Relaxed crystal structures

Sc4TeS5 (C2/m), relaxed in r2SCAN:
{"group": "C2/m", "cell": {"a": 16.313, "b": 3.781, "c": 7.916, "beta": 105.92}, "sites": [["Sc", "4i", 0.1868, 0, 0.1234], ["Sc", "4i", 0.4925, 0, 0.7174], ["Te", "2a", 0, 0, 0], ["S", "2c", 0, 0, 0.5], ["S", "4i", 0.3398, 0, 0.126], ["S", "4i", 0.3367, 0, 0.6782]]}

Y4TeS5 (C2/m), relaxed in r2SCAN:
{"group": "C2/m", "cell": {"a": 17.297, "b": 4.045, "c": 8.348, "beta": 108.35}, "sites": [["Y", "4i", 0.19, 0, 0.1378], ["Y", "4i", 0.4935, 0, 0.7197], ["Te", "2a", 0, 0, 0], ["S", "2c", 0, 0, 0.5], ["S", "4i", 0.3404, 0, 0.114], ["S", "4i", 0.3354, 0, 0.6707]]}

Sc4Te5Se (C2/m), relaxed in r2SCAN:
{"group": "C2/m", "cell": {"a": 17.782, "b": 4.051, "c": 8.286, "beta": 102.85}, "sites": [["Sc", "4i", 0.166, 0, 0.0882], ["Sc", "4i", 0.4979, 0, 0.7509], ["Se", "2a", 0, 0, 0], ["Te", "2c", 0, 0, 0.5], ["Te", "4i", 0.3349, 0, 0.1669], ["Te", "4i", 0.3362, 0, 0.6701]]}

Y4SeS5 (C2/m), relaxed in r2SCAN:
{"group": "C2/m", "cell": {"a": 17.206, "b": 3.997, "c": 8.063, "beta": 108.14}, "sites": [["Y", "4i", 0.1861, 0, 0.1361], ["Y", "4i", 0.4953, 0, 0.7305], ["Se", "2a", 0, 0, 0], ["S", "2c", 0, 0, 0.5], ["S", "4i", 0.3394, 0, 0.119], ["S", "4i", 0.3363, 0, 0.663]]}

Y2S3 (C2/m), relaxed in r2SCAN:
{"group": "C2/m", "cell": {"a": 17.195, "b": 3.967, "c": 7.905, "beta": 108.14}, "sites": [["Y", "4i", 0.1846, 0, 0.136], ["Y", "4i", 0.4961, 0, 0.7368], ["S", "2a", 0, 0, 0], ["S", "2c", 0, 0, 0.5], ["S", "4i", 0.339, 0, 0.1221], ["S", "4i", 0.3369, 0, 0.6584]]}
